Relaxed structures from a DFT study of one Ne atom in organosilicate glass (SiCOH) with one methyl group to each Si (modelled as Si22C22O33H66)

They can include metastable forms, forms that only their symmetry keeps from distorting, and reference structures, such as a clean host or a free molecule. Many lattices were held, and may come from another functional. Learned potentials proposed many of the starting structures, and made any amorphous part.

A cell of the film with one added Ne (22 C, 66 H, 1 Ne, 33 O and 22 Si atoms), relaxed in r2SCAN+rVV10:
144
Lattice="11.0894 -0.0019 -0.0105 -0.0254 12.0279 0.3979 -0.02 0.3939 12.4046" pbc="T T T"
Si 4.721 3.517 0.132
C 5.823 2.044 0.177
H 0.962 1.763 0.253
O 1.326 7.103 0.314
C 0.785 2.836 0.376
O 5.555 4.841 0.604
H 10.831 2.962 0.663
O 6.16 7.36 0.982
Si 6.355 8.988 1.102
H 6.189 1.864 1.193
O 3.478 3.318 1.163
O 3.681 6.582 1.271
Si 5.228 6.147 1.524
H 3.973 9.483 1.451
Si 1.936 3.495 1.648
Si 2.102 6.582 1.653
H 8.932 2.498 1.878
H 9.391 4.211 1.855
H 10.065 7.132 1.906
O 7.741 9.252 1.935
O 1.63 5.062 1.985
C 4.896 9.706 1.999
H 4.98 10.794 2.091
H 10.595 12.047 2.112
H 7.714 3.744 2.17
H 8.53 6.31 2.212
H 0.854 10.913 2.21
C 8.759 3.471 2.353
H 0.959 0.422 2.7
C 9.289 6.959 2.656
C 0.271 11.637 2.791
H 2.017 8.723 2.853
H 7.45 12.047 2.873
O 1.773 2.68 3.044
H 4.796 9.293 3.01
C 1.792 7.679 3.095
Si 8.539 8.555 3.169
C 5.481 5.769 3.311
H 6.092 0.564 3.448
H 9.739 6.426 3.497
H 0.762 7.637 3.456
H 4.862 4.909 3.594
H 6.517 5.535 3.57
O 9.709 9.546 3.663
H 5.178 6.619 3.932
H 2.45 7.394 3.925
C 6.973 11.979 3.857
H 6.67 10.936 3.997
Si 9.111 3.37 4.161
Si 10.557 10.812 4.216
O 10.706 3.283 4.443
O 7.455 8.332 4.373
Si 1.184 2.903 4.55
Si 8.145 0.486 4.797
O 8.344 2.091 4.783
O 8.537 4.686 4.92
H 2.092 5.17 4.871
H 4.391 1.464 5.01
O 9.575 11.821 5.02
H 3.815 11.869 4.976
O 1.339 1.485 5.329
O 0.578 10.255 5.272
C 4.008 0.522 5.42
C 2.146 4.221 5.414
H 3.203 3.935 5.484
H 10.36 7.35 5.58
H 0.087 5.789 5.747
Si 7.334 8.168 5.986
H 4.895 8.047 6.145
C 10.415 6.435 6.179
H 5.461 9.732 6.215
Si 2.434 0.809 6.33
Ne 5.95 3.5 6.302
Si 8.798 5.547 6.274
H 1.789 4.378 6.437
O 7.568 6.612 6.412
H 1.745 7.877 6.357
C 5.67 8.709 6.545
H 4.768 12.128 6.452
O 8.518 9.076 6.636
O 7.479 12.116 6.633
Si 0.936 10.141 6.855
C 1.933 8.618 7.14
H 3.002 8.848 7.142
H 10.756 6.712 7.181
O 1.79 11.449 7.307
O 8.764 4.534 7.544
O 2.709 1.805 7.591
H 5.599 8.682 7.638
O 10.663 10.123 7.735
H 3.237 6.116 7.925
H 4.599 4.994 8.042
Si 9.189 9.548 8.028
O 9 1.202 8.11
H 1.675 8.165 8.101
Si 7.772 12.176 8.229
H 5.844 1.548 8.309
C 3.969 5.681 8.615
C 6.253 0.617 8.718
O 8.268 10.693 8.71
O 0.38 1.803 8.793
Si 1.959 2.085 9.012
H 4.606 6.49 8.985
O 9.245 8.294 9.035
H 5.46 11.871 9.016
Si 8.871 4.614 9.168
Si 9.946 1.726 9.325
O 2.143 3.654 9.395
O 9.928 5.796 9.544
H 6.502 4.174 9.63
H 6.827 5.908 9.552
O 9.453 3.216 9.743
H 3.305 8.655 9.695
H 6.435 0.767 9.788
C 7.223 4.95 9.907
Si 3.101 4.819 9.992
Si 9.954 7.315 10.118
C 2.687 0.968 10.287
O 0.425 7.768 10.256
H 3.767 1.135 10.359
H 2.502 11.955 10.381
C 9.826 0.6 10.782
O 2.184 5.864 10.84
C 3.096 8.587 10.767
H 10.123 11.615 10.916
O 4.148 4.12 11.024
H 7.267 4.991 11
Si 1.736 7.401 11.142
H 2.837 9.59 11.123
H 8.798 0.534 11.155
H 5.607 10.083 11.249
H 2.253 1.108 11.28
H 4.011 8.274 11.279
H 7.344 9.735 11.252
H 10.454 0.955 11.605
H 8.008 7.26 11.623
C 9.087 7.402 11.727
H 0.896 3.719 11.81
C 6.525 10.159 11.841
H 6.672 2.578 11.929
H 6.738 11.226 11.978
H 9.255 8.359 12.23
H 5.267 1.541 12.254
H 9.464 6.611 12.382

A cell of the film with one added Ne (22 C, 66 H, 1 Ne, 33 O and 22 Si atoms), relaxed in r2SCAN+rVV10:
144
Lattice="11.0894 -0.0019 -0.0105 -0.0254 12.0279 0.3979 -0.02 0.3939 12.4046" pbc="T T T"
C 5.873 2.09 0.131
Si 4.752 3.549 0.125
H 1.041 1.718 0.312
C 0.849 2.788 0.443
O 1.282 7.03 0.352
Ne 10.796 9.545 0.529
O 5.578 4.881 0.586
H 10.899 2.896 0.749
O 6.141 7.405 0.984
H 6.258 1.905 1.138
Si 6.343 9.031 1.109
O 3.544 3.319 1.191
O 3.674 6.587 1.263
Si 5.228 6.177 1.517
H 3.969 9.511 1.492
Si 2.007 3.466 1.7
Si 2.103 6.554 1.678
H 8.944 2.497 1.836
H 9.419 4.206 1.81
H 10.058 7.148 1.833
O 7.747 9.284 1.916
O 1.677 5.028 2.042
C 4.895 9.741 2.032
H 7.742 3.754 2.145
H 4.971 10.829 2.127
H 10.721 12.01 2.105
H 8.529 6.328 2.18
C 8.787 3.47 2.315
H 1.028 10.952 2.33
C 9.299 6.979 2.602
H 0.98 0.468 2.799
H 1.978 8.711 2.838
C 0.36 11.648 2.849
H 7.464 12.07 2.854
H 4.81 9.321 3.042
O 1.881 2.657 3.103
C 1.791 7.667 3.107
Si 8.559 8.574 3.134
C 5.485 5.791 3.3
H 6.115 0.598 3.435
H 9.767 6.449 3.434
H 0.768 7.602 3.486
H 4.874 4.923 3.58
H 6.525 5.564 3.555
O 9.739 9.558 3.622
C 6.99 12.005 3.84
H 5.176 6.635 3.927
H 2.47 7.42 3.932
H 6.678 10.965 3.98
Si 9.153 3.374 4.12
Si 10.583 10.803 4.224
O 7.487 8.342 4.347
O 10.75 3.282 4.391
Si 1.22 2.896 4.579
Si 8.167 0.499 4.779
O 8.389 2.101 4.759
O 8.584 4.7 4.867
H 2.121 5.163 4.929
H 4.399 1.448 5.046
O 9.587 11.81 5.012
H 3.79 11.878 4.962
O 0.568 10.216 5.302
C 3.999 0.501 5.427
O 1.333 1.484 5.376
C 2.151 4.214 5.475
H 10.375 7.377 5.549
H 3.203 3.924 5.583
H 0.125 5.829 5.713
Si 7.355 8.166 5.957
C 10.441 6.459 6.144
H 4.911 8.024 6.112
Si 8.835 5.552 6.227
H 5.466 9.712 6.187
Si 2.436 0.787 6.356
O 7.598 6.61 6.375
H 1.778 7.87 6.377
H 4.754 12.073 6.441
H 1.757 4.374 6.484
C 5.683 8.689 6.513
O 8.525 9.083 6.62
O 7.491 12.141 6.614
Si 0.93 10.119 6.884
H 10.77 6.737 7.15
C 1.928 8.596 7.18
H 2.995 8.833 7.23
O 1.789 11.427 7.324
O 8.81 4.521 7.483
O 2.732 1.769 7.623
H 5.612 8.659 7.606
O 10.657 10.113 7.763
H 3.201 6.089 7.904
Si 9.171 9.551 8.026
O 9.035 1.191 8.093
H 4.589 5.003 8.056
H 1.637 8.12 8.121
Si 7.783 12.194 8.21
H 5.867 1.589 8.263
C 3.935 5.684 8.609
C 6.272 0.667 8.696
O 8.245 10.701 8.691
O 0.411 1.741 8.838
Si 1.984 2.055 9.045
H 4.546 6.516 8.972
O 9.198 8.298 9.035
H 5.473 11.924 9.016
Si 8.881 4.599 9.11
Si 9.961 1.713 9.324
O 2.144 3.631 9.409
H 6.783 5.823 9.425
H 6.521 4.08 9.528
O 9.903 5.803 9.505
O 9.492 3.221 9.702
H 3.205 8.703 9.746
H 6.459 0.844 9.76
C 7.206 4.888 9.808
Si 3.073 4.826 9.992
Si 9.88 7.305 10.12
C 2.741 0.964 10.324
O 0.337 7.775 10.329
H 3.817 1.155 10.391
H 2.579 11.945 10.426
C 9.774 0.62 10.797
O 2.125 5.865 10.81
C 3.005 8.603 10.817
H 7.223 4.95 10.9
H 10.035 11.62 10.949
O 4.13 4.164 11.039
H 8.738 0.599 11.154
Si 1.667 7.386 11.172
H 2.726 9.591 11.2
H 7.301 9.799 11.248
H 2.307 1.101 11.318
H 3.93 8.296 11.316
H 5.556 10.112 11.268
H 7.855 7.188 11.497
H 10.403 0.962 11.625
C 8.923 7.333 11.68
C 6.481 10.208 11.847
H 6.709 2.637 11.87
H 0.937 3.677 11.878
H 6.673 11.279 11.979
H 5.32 1.583 12.211
H 9.041 8.274 12.223
H 9.257 6.524 12.337

A cell of the film with one added Ne (22 C, 66 H, 1 Ne, 33 O and 22 Si atoms), relaxed in r2SCAN+rVV10:
144
Lattice="11.0894 -0.0019 -0.0105 -0.0254 12.0279 0.3979 -0.02 0.3939 12.4046" pbc="T T T"
Si 4.713 3.519 0.137
C 5.797 2.033 0.202
H 0.956 1.794 0.269
O 1.352 7.125 0.284
C 0.777 2.868 0.38
O 5.562 4.837 0.596
H 10.821 2.994 0.66
O 6.188 7.345 0.969
Si 6.382 8.973 1.088
H 6.139 1.844 1.225
O 3.465 3.358 1.167
O 3.698 6.597 1.258
H 4.005 9.531 1.392
Si 5.24 6.146 1.514
Si 2.117 6.616 1.633
Si 1.924 3.535 1.652
Ne 3.378 0.508 1.918
H 8.937 2.481 1.898
H 9.369 4.201 1.871
H 10.065 7.112 1.911
O 7.758 9.24 1.937
O 1.626 5.105 1.984
C 4.921 9.698 1.971
H 5.048 10.776 2.101
H 10.497 12.006 2.095
H 7.699 3.709 2.186
H 8.529 6.293 2.213
H 0.836 10.975 2.213
C 8.748 3.452 2.371
H 0.825 0.496 2.682
C 9.289 6.939 2.66
H 2.026 8.773 2.809
C 0.199 11.662 2.782
H 7.431 12.041 2.893
O 1.757 2.722 3.049
H 4.78 9.256 2.964
C 1.801 7.731 3.06
Si 8.543 8.535 3.175
C 5.481 5.768 3.301
H 0.768 7.691 3.414
H 6.07 0.553 3.466
H 9.739 6.403 3.499
H 4.851 4.913 3.579
H 6.514 5.522 3.566
O 9.716 9.52 3.679
H 5.183 6.62 3.922
H 2.453 7.455 3.898
C 6.952 11.971 3.877
H 6.653 10.927 4.015
Si 9.099 3.36 4.18
Si 10.537 10.809 4.218
O 7.454 8.316 4.373
O 10.693 3.284 4.467
Si 1.176 2.919 4.561
Si 8.125 0.475 4.817
O 8.338 2.078 4.802
O 8.515 4.675 4.936
H 2.08 5.187 4.893
H 4.388 1.446 4.999
H 3.818 11.84 4.997
O 9.547 11.793 5.042
O 1.346 1.494 5.324
O 0.586 10.277 5.256
C 4.007 0.511 5.427
C 2.134 4.235 5.433
H 3.19 3.95 5.5
H 10.34 7.348 5.579
H 0.068 5.787 5.735
Si 7.321 8.161 5.986
H 4.881 8.035 6.117
C 10.401 6.431 6.176
H 5.44 9.721 6.202
Si 2.431 0.809 6.33
Si 8.785 5.543 6.283
H 1.726 7.879 6.337
O 7.556 6.609 6.423
H 1.776 4.389 6.456
C 5.65 8.697 6.529
H 4.767 12.132 6.469
O 8.495 9.076 6.641
O 7.459 12.113 6.656
Si 0.932 10.146 6.84
C 1.93 8.621 7.114
H 2.999 8.849 7.097
H 10.752 6.705 7.175
O 1.78 11.453 7.307
O 2.708 1.802 7.594
O 8.757 4.536 7.558
H 5.566 8.665 7.621
O 10.656 10.117 7.714
H 3.26 6.084 7.905
H 4.602 4.938 8.027
Si 9.184 9.544 8.025
O 8.992 1.201 8.126
H 1.686 8.171 8.081
Si 7.766 12.171 8.249
H 5.839 1.536 8.332
C 3.986 5.642 8.597
C 6.251 0.608 8.745
O 8.274 10.689 8.721
O 0.378 1.793 8.792
Si 1.956 2.076 9.015
H 4.64 6.443 8.956
O 9.254 8.289 9.03
H 5.458 11.86 9.048
Si 8.881 4.617 9.181
Si 9.947 1.724 9.333
O 2.14 3.643 9.403
O 9.947 5.796 9.543
H 6.848 5.92 9.599
H 6.515 4.187 9.669
H 3.342 8.635 9.656
H 6.435 0.764 9.813
O 9.466 3.218 9.751
C 7.243 4.957 9.942
Si 3.11 4.806 9.984
Si 9.977 7.318 10.109
O 0.45 7.773 10.227
C 2.678 0.956 10.292
H 3.761 1.106 10.359
H 2.475 11.943 10.394
C 3.127 8.585 10.727
C 9.833 0.605 10.796
O 2.203 5.868 10.822
H 10.124 11.618 10.932
O 4.151 4.108 11.023
H 7.301 4.99 11.035
Si 1.761 7.409 11.113
H 2.869 9.594 11.067
H 8.808 0.545 11.179
H 4.038 8.275 11.249
H 7.388 9.722 11.245
H 5.651 10.066 11.23
H 2.25 1.109 11.287
H 10.469 0.962 11.612
H 8.054 7.259 11.644
C 9.133 7.409 11.73
H 0.893 3.741 11.81
C 6.565 10.143 11.828
H 6.662 2.563 11.975
H 6.774 11.211 11.967
H 9.304 8.367 12.229
H 5.241 1.537 12.261
H 9.525 6.621 12.381

A cell of the film with one added Ne (22 C, 66 H, 1 Ne, 33 O and 22 Si atoms), relaxed in r2SCAN+rVV10:
144
Lattice="11.0894 -0.0019 -0.0105 -0.0254 12.0279 0.3979 -0.02 0.3939 12.4046" pbc="T T T"
Si 4.739 3.526 0.135
H 1.076 1.743 0.181
C 5.859 2.066 0.189
O 1.323 7.092 0.311
C 0.819 2.788 0.379
O 5.565 4.859 0.591
H 10.871 2.809 0.711
O 6.145 7.381 0.972
Si 6.341 9.009 1.094
H 6.239 1.908 1.203
O 3.504 3.321 1.174
O 3.675 6.575 1.273
H 3.96 9.505 1.449
Si 5.228 6.16 1.518
Si 1.957 3.475 1.65
Si 2.095 6.565 1.65
H 8.927 2.518 1.836
H 9.438 4.216 1.811
H 10.053 7.16 1.879
O 7.728 9.27 1.928
O 1.625 5.041 1.972
C 4.884 9.726 1.996
H 7.747 3.8 2.12
H 4.968 10.813 2.094
H 10.579 12.064 2.096
H 8.52 6.33 2.174
H 0.818 10.904 2.158
C 8.783 3.497 2.309
C 9.277 6.976 2.627
H 0.969 0.405 2.658
C 0.261 11.634 2.755
H 1.993 8.703 2.851
H 7.421 12.019 2.89
H 4.786 9.306 3.005
O 1.804 2.668 3.053
C 1.776 7.658 3.095
Si 8.526 8.564 3.157
C 5.49 5.78 3.301
H 6.086 0.557 3.484
H 9.729 6.433 3.46
H 0.746 7.608 3.454
H 4.881 4.912 3.583
H 6.529 5.558 3.559
O 9.696 9.552 3.661
H 5.176 6.625 3.925
H 2.436 7.379 3.925
C 6.964 11.968 3.886
H 6.661 10.929 4.048
Si 9.124 3.387 4.119
Si 10.559 10.816 4.191
O 10.717 3.296 4.409
O 7.444 8.331 4.361
Si 1.19 2.904 4.546
O 8.355 2.107 4.732
Si 8.164 0.502 4.79
O 8.545 4.699 4.882
H 2.102 5.17 4.876
O 9.592 11.835 5.001
H 3.828 11.939 4.997
H 4.395 1.52 5.091
O 0.594 10.259 5.234
O 1.321 1.493 5.342
C 2.142 4.222 5.422
C 4.003 0.567 5.465
H 3.196 3.933 5.512
H 10.338 7.384 5.546
H 0.09 5.835 5.695
Si 7.311 8.158 5.972
C 10.411 6.464 6.138
H 4.871 7.997 6.125
Si 8.807 5.554 6.238
H 5.408 9.691 6.198
H 1.734 7.865 6.344
Si 2.409 0.816 6.352
H 1.765 4.383 6.437
O 7.567 6.606 6.395
C 5.636 8.67 6.525
H 4.751 12.152 6.498
O 8.471 9.084 6.637
O 7.531 12.168 6.648
Si 0.928 10.137 6.822
H 10.753 6.738 7.14
C 1.915 8.61 7.124
H 2.984 8.838 7.137
O 1.785 11.435 7.293
O 8.796 4.531 7.501
O 2.64 1.791 7.635
H 5.566 8.641 7.618
O 10.639 10.133 7.671
H 3.167 6.014 7.9
H 4.527 4.889 8.027
Si 9.174 9.563 8.01
H 1.645 8.163 8.085
O 9.061 1.199 8.162
Si 7.813 12.208 8.245
H 5.906 1.61 8.306
C 3.908 5.595 8.59
C 6.295 0.673 8.721
O 8.271 10.709 8.711
H 4.554 6.412 8.927
O 9.259 8.324 9.03
H 5.489 11.94 9.011
O 0.426 1.589 9.055
Si 1.989 2.003 9.114
Si 8.919 4.617 9.124
Si 9.949 1.705 9.43
O 2.097 3.585 9.482
H 6.824 5.827 9.517
O 9.939 5.83 9.489
H 6.571 4.083 9.608
O 9.582 3.26 9.702
H 3.306 8.626 9.686
H 6.467 0.819 9.792
C 7.262 4.889 9.876
Si 3.069 4.773 10.009
Si 9.964 7.331 10.098
C 2.917 0.955 10.317
O 0.438 7.767 10.252
H 3.96 1.281 10.368
H 2.882 11.941 10.377
Ne 0.626 10.678 10.457
O 2.166 5.838 10.847
C 3.124 8.54 10.761
C 9.56 0.725 10.947
O 4.155 4.116 11.029
H 7.312 4.94 10.968
Si 1.74 7.383 11.142
H 2.903 9.542 11.144
H 9.478 11.68 11.136
H 4.044 8.191 11.241
H 7.292 9.705 11.224
H 2.497 0.992 11.327
H 5.577 10.143 11.261
H 8.597 1.036 11.368
H 8.007 7.241 11.587
H 10.321 0.881 11.718
C 9.084 7.394 11.701
H 0.852 3.736 11.841
C 6.512 10.174 11.83
H 6.699 2.608 11.931
H 6.786 11.227 11.957
H 9.236 8.351 12.212
H 5.316 1.549 12.284
H 9.463 6.605 12.357

A cell of the film with one added Ne (22 C, 66 H, 1 Ne, 33 O and 22 Si atoms), relaxed in r2SCAN+rVV10:
144
Lattice="11.0894 -0.0019 -0.0105 -0.0254 12.0279 0.3979 -0.02 0.3939 12.4046" pbc="T T T"
H 5.2 1.066 0.033
Si 4.664 3.452 0.222
H 0.898 1.788 0.252
C 5.748 1.97 0.322
C 0.758 2.871 0.328
O 1.341 7.126 0.297
H 10.792 3.049 0.541
O 5.514 4.787 0.622
O 6.134 7.33 0.852
Si 6.351 8.956 1.007
H 6.12 1.827 1.34
O 3.419 3.308 1.263
O 3.672 6.558 1.28
H 3.967 9.497 1.288
Si 5.229 6.139 1.485
Si 2.091 6.595 1.647
Si 1.853 3.515 1.658
H 8.993 2.543 1.916
H 9.44 4.259 1.937
O 7.71 9.207 1.884
C 4.876 9.685 1.871
O 1.574 5.09 1.98
H 10.064 7.108 1.967
H 4.987 10.768 1.989
H 7.748 3.777 2.137
H 10.711 12.073 2.08
H 8.507 6.322 2.233
H 0.914 10.88 2.222
C 8.782 3.511 2.386
H 1.057 0.39 2.711
C 9.261 6.963 2.695
H 2.035 8.743 2.835
C 0.348 11.631 2.783
H 7.394 12.004 2.836
H 4.732 9.256 2.87
O 1.582 2.701 3.035
C 1.793 7.705 3.082
Si 8.521 8.582 3.146
C 5.567 5.857 3.268
H 6.039 0.492 3.429
H 0.759 7.68 3.435
H 6.593 5.55 3.483
H 9.673 6.434 3.556
O 9.693 9.602 3.575
H 4.899 5.077 3.653
H 5.382 6.771 3.839
C 6.931 11.926 3.826
H 2.439 7.411 3.918
H 6.651 10.878 3.972
Si 9.025 3.378 4.21
Si 10.552 10.837 4.177
O 7.457 8.429 4.374
Si 1.084 2.901 4.576
O 10.602 3.278 4.58
Si 8.105 0.469 4.748
O 8.226 2.082 4.75
H 1.988 5.165 4.845
H 4.335 1.492 4.904
H 3.778 11.882 4.891
O 9.563 11.875 4.937
O 8.407 4.67 4.978
C 3.979 0.545 5.326
O 1.294 1.474 5.325
O 0.513 10.249 5.276
H 3.149 3.94 5.374
C 2.089 4.218 5.384
H 10.319 7.241 5.569
Ne 4.093 6.433 5.848
H 11.056 5.657 5.862
H 4.931 8.676 5.887
Si 7.344 8.256 5.986
C 10.315 6.37 6.232
Si 2.43 0.804 6.284
Si 8.658 5.561 6.315
H 4.761 12.167 6.34
H 1.807 4.377 6.43
O 7.468 6.68 6.38
H 1.618 7.831 6.364
C 5.746 8.962 6.557
O 8.603 9.057 6.639
H 5.814 10.054 6.558
O 7.485 12.061 6.594
Si 0.929 10.137 6.843
H 2.974 8.784 6.995
C 1.902 8.593 7.096
H 10.638 6.704 7.221
O 1.822 11.43 7.262
O 2.739 1.79 7.546
O 8.54 4.592 7.614
H 5.491 8.627 7.569
O 10.694 10.145 7.782
O 9.021 1.19 8.037
Si 9.22 9.552 8.049
H 3.379 6.189 8.102
H 1.717 8.185 8.093
H 5.882 1.578 8.242
H 4.699 5.013 8.162
Si 7.783 12.168 8.187
C 6.272 0.647 8.668
O 0.396 1.837 8.7
O 8.268 10.691 8.696
C 4.079 5.678 8.771
Si 1.975 2.086 8.958
H 5.464 11.914 8.975
O 9.263 8.313 9.076
Si 9.97 1.723 9.245
Si 8.814 4.61 9.22
H 4.731 6.435 9.216
O 2.182 3.651 9.348
O 9.892 5.79 9.538
H 6.453 0.811 9.735
O 9.46 3.199 9.683
H 3.36 8.562 9.662
H 6.507 4.121 9.897
H 6.814 5.859 9.919
Si 3.124 4.769 10.051
C 7.252 4.883 10.148
Si 9.975 7.301 10.125
C 2.653 0.953 10.247
O 0.46 7.714 10.223
H 3.738 1.076 10.328
H 2.425 11.944 10.354
C 9.889 0.578 10.691
C 3.128 8.534 10.73
H 10.24 11.614 10.817
O 2.192 5.813 10.886
H 2.861 9.55 11.042
H 8.862 0.454 11.051
O 4.085 3.993 11.11
Si 1.759 7.367 11.131
H 5.67 10.052 11.136
H 2.218 1.125 11.235
H 7.422 4.844 11.229
H 7.406 9.706 11.191
H 4.034 8.242 11.272
H 10.489 0.955 11.525
H 8.088 7.239 11.71
H 0.949 3.715 11.759
C 9.169 7.392 11.765
C 6.57 10.13 11.755
H 6.778 11.198 11.895
H 6.593 2.468 12.062
H 9.351 8.354 12.254
H 9.582 6.61 12.409

A cell of the film with one added Ne (22 C, 66 H, 1 Ne, 33 O and 22 Si atoms), relaxed in r2SCAN+rVV10:
144
Lattice="11.0894 -0.0019 -0.0105 -0.0254 12.0279 0.3979 -0.02 0.3939 12.4046" pbc="T T T"
H 5.11 1.074 0.129
H 0.632 1.93 0.117
C 0.591 3.023 0.167
Si 4.542 3.459 0.163
H 10.636 3.301 0.314
C 5.635 1.998 0.394
O 5.341 4.831 0.531
O 6.079 7.321 0.881
Si 6.28 8.948 1.028
O 3.244 3.348 1.141
H 3.88 9.519 1.214
H 5.964 1.911 1.434
Si 1.682 3.595 1.532
Si 5.192 6.114 1.52
O 3.648 6.604 1.531
Si 2.035 6.667 1.631
C 4.776 9.697 1.82
O 1.446 5.171 1.887
H 4.9 10.779 1.938
H 9.238 2.547 2.021
O 7.582 9.219 1.98
H 7.873 3.664 2.148
H 9.53 4.293 2.082
H 9.879 7.083 2.072
H 10.613 12.023 2.059
H 0.805 10.816 2.191
H 8.31 6.333 2.334
C 8.903 3.488 2.475
H 0.986 0.339 2.651
C 9.076 6.956 2.801
H 4.6 9.272 2.816
C 0.26 11.583 2.752
O 1.358 2.755 2.884
H 2.076 8.764 2.877
H 7.388 11.99 2.852
C 1.55 7.81 2.984
H 0.48 8.023 3.009
C 5.703 5.672 3.229
Si 8.385 8.599 3.246
H 6.685 5.201 3.285
H 6.035 0.547 3.403
O 9.594 9.593 3.631
H 4.976 4.972 3.658
H 9.478 6.413 3.657
C 6.899 11.941 3.831
H 5.741 6.553 3.876
H 1.827 7.4 3.96
H 6.569 10.909 3.981
Si 10.489 10.827 4.183
Si 9.045 3.341 4.309
Si 1.082 2.882 4.486
O 7.335 8.504 4.5
O 10.604 3.184 4.733
H 1.897 5.177 4.736
Si 8.065 0.46 4.77
O 8.169 2.075 4.801
H 3.943 11.868 4.937
O 9.534 11.895 4.945
H 4.504 1.463 5.002
H 3.192 4.006 5.032
O 1.44 1.444 5.15
O 8.449 4.638 5.079
C 2.13 4.217 5.206
O 0.467 10.253 5.272
C 4.099 0.52 5.389
Ne 3.825 6.741 5.365
H 10.531 6.948 5.514
Si 7.369 8.267 6.111
Si 2.489 0.813 6.223
H 1.993 4.312 6.288
H 0.045 5.488 6.33
Si 8.698 5.537 6.409
C 10.385 6.282 6.372
O 7.539 6.682 6.427
H 1.536 7.797 6.487
H 5.526 9.848 6.512
H 4.828 12.122 6.453
H 2.974 8.825 6.622
O 7.462 12.014 6.612
O 8.682 9.055 6.673
H 5.018 8.167 6.802
Si 0.947 10.159 6.819
C 5.835 8.881 6.919
C 1.971 8.647 7.019
O 1.833 11.464 7.208
H 10.579 6.857 7.279
O 2.703 1.842 7.469
O 8.51 4.604 7.725
O 10.76 10.145 7.823
H 3.504 6.081 7.93
O 8.944 1.239 8.041
H 6.01 9.009 7.994
H 4.769 4.854 8.074
H 2.055 8.374 8.073
Si 9.283 9.56 8.087
Si 7.764 12.149 8.202
H 5.809 1.477 8.264
O 0.338 1.912 8.59
C 4.172 5.578 8.639
C 6.236 0.562 8.69
O 8.327 10.703 8.722
Si 1.918 2.141 8.867
H 5.459 11.798 9.003
H 4.854 6.326 9.05
O 9.31 8.325 9.125
Si 9.948 1.744 9.219
O 2.139 3.708 9.248
Si 8.823 4.626 9.322
O 9.928 5.792 9.611
H 3.591 8.478 9.584
H 6.417 0.738 9.755
O 9.444 3.192 9.756
Si 3.165 4.756 9.944
H 6.521 4.202 10.063
H 6.887 5.929 10.112
Si 10.07 7.319 10.15
O 0.563 7.717 10.136
C 2.558 1.013 10.18
H 3.648 1.095 10.251
C 7.3 4.933 10.302
H 2.283 12.005 10.322
C 9.96 0.529 10.609
C 3.267 8.544 10.626
H 10.306 11.586 10.66
O 2.321 5.851 10.806
H 2.993 9.585 10.831
H 8.954 0.372 11.013
O 4.069 3.914 11.006
Si 1.88 7.402 11.034
H 5.756 10.017 11.102
H 2.139 1.236 11.166
H 4.124 8.289 11.259
H 7.479 9.654 11.287
H 10.598 0.863 11.431
H 7.504 4.865 11.375
H 0.874 3.819 11.601
H 8.281 7.302 11.849
C 9.365 7.454 11.836
C 6.61 10.096 11.783
H 6.819 11.164 11.921
H 6.508 2.472 12.169
H 9.579 8.427 12.291
H 9.817 6.684 12.47
O 1.457 7.593 12.598
